Relaxed point defects in RhAl3S6 (R3)

Each is one defect in a periodic cell, named by the atoms that it adds and removes. Nearby atoms may have rearranged, and its site needn't be the most stable one. Unless it was free, the lattice is the bulk crystal's, which may come from another functional.

Rh in place of one S atom (Al18Rh7S35, charge +2, atomic moments summing to 0.8 μB), loosely relaxed in r2SCAN:
60
Lattice="-3.0147 8.7027 -5.4153 -6.0294 6.9622 5.4153 6.0294 6.9622 5.4153" pbc="T T T"
S -1.838 10.459 -4.02
Al -3.21 8.767 -3.044
S -0.925 5.065 -1.406
S -3.866 10.281 -1.369
S -0.927 12.341 -1.378
S -4.229 13.878 -1.368
Al -3.003 12.178 -0.238
Al -0.102 7.052 0.094
Rh 0.002 3.521 0.201
Rh -3.006 8.706 0.198
Rh -6.046 13.948 0.151
Rh -0.002 13.919 0.158
S -2.086 3.344 1.345
S -2.084 10.555 1.314
S -4.867 12.176 1.306
S 1.207 12.25 1.309
S -2.05 13.748 1.317
S 0.812 15.801 1.327
S 0.867 5.367 1.389
S -1.91 7.046 1.438
S -5.124 8.54 1.368
S 0.946 8.598 1.405
S -5.154 15.626 1.587
S -7.924 13.945 1.672
Al -3.052 5.221 2.392
Al 2.996 5.278 2.407
Al -6.073 10.395 2.375
Al 0.003 10.502 2.409
Al -2.906 15.618 2.431
Al -5.938 17.598 2.809
Al -2.968 12.132 2.918
Al 2.934 12.199 2.989
Al -0.008 17.435 2.996
Al -0.036 6.962 3.08
Rh -6.055 14.048 3.151
S -4.24 10.462 4.021
S -0.882 12.062 4.038
S -3.881 14.027 4.03
S -3.975 17.213 4.019
S 2.107 6.828 4.06
S -3.934 6.851 4.073
S -0.978 8.849 4.135
S 5.069 8.893 4.081
S 1.812 10.436 4.06
S 2.107 14.12 4.051
S -1.179 15.668 4.086
S -0.977 19.331 4.064
S -4.15 20.88 4.098
Al -3.126 8.783 5.098
Al -3.076 19.029 5.089
Al 2.985 8.735 5.204
Al 0.016 13.948 5.213
Rh -0.011 10.465 5.593
Rh -3.054 15.679 5.603
S -2.089 10.358 6.676
S -2.165 17.566 6.749
S 1.148 8.75 6.781
S 0.875 12.332 6.763
S -1.871 13.971 6.768
Al -0.021 13.961 8.398

Rh in place of one S atom (Al18Rh7S35, charge +4, atomic moments summing to 0.7 μB), loosely relaxed in r2SCAN:
60
Lattice="-3.0147 8.7027 -5.4153 -6.0294 6.9622 5.4153 6.0294 6.9622 5.4153" pbc="T T T"
Al -2.999 8.691 -3.022
Al -0.129 10.392 -2.416
S -1.176 8.618 -1.355
S -0.911 12.359 -1.375
S -0.872 5.04 -1.347
S -3.788 10.272 -1.34
S -4.177 13.877 -1.339
Al -0.023 6.918 -0.176
Al -2.962 12.185 -0.193
Rh 0.027 3.451 0.202
Rh -2.996 8.671 0.189
Rh -6.032 13.904 0.171
Rh 0.009 13.92 0.191
S 1.222 1.743 1.31
S -5.076 8.543 1.278
S 0.974 8.522 1.328
S -2.107 10.543 1.349
S -4.831 12.205 1.347
S -5.15 15.75 1.308
S 0.847 15.831 1.311
S -2.101 3.242 1.362
S 0.887 5.334 1.391
S -1.843 6.97 1.362
S 1.166 12.206 1.359
S -2.028 13.747 1.36
S -8.059 13.763 1.406
Al 0.015 10.392 2.335
Al -2.902 5.179 2.42
Al 2.966 5.342 2.448
Al -5.993 10.465 2.377
Al -3.205 15.372 2.516
Al -0.017 6.961 2.988
Al -3.01 12.095 2.994
Rh -3.069 19.213 2.982
Al 3.02 12.158 3.087
Al 0.242 17.343 3.079
S -1.244 15.729 3.91
S -3.963 17.203 3.899
S -3.919 6.736 3.994
S -0.85 12.082 3.977
S -0.894 19.178 4.009
S -0.95 8.878 4.06
S -4.138 10.395 4.141
S 1.832 10.372 4.067
S -3.945 13.975 4.14
S 2.051 14.057 4.108
S 2.077 6.873 4.15
Al 3.208 8.734 5.019
Al -3.032 8.555 5.08
Al -0.107 14.052 5.068
Rh -0.053 10.535 5.483
Al -2.972 19.144 5.489
Rh -2.991 15.691 5.561
S -1.838 14.008 6.728
S -2.115 17.491 6.801
S -1.895 10.432 6.926
S 0.896 12.121 6.928
Al 0.045 14.009 8.311
S -0.818 15.853 9.429
S -1.182 12.312 9.47
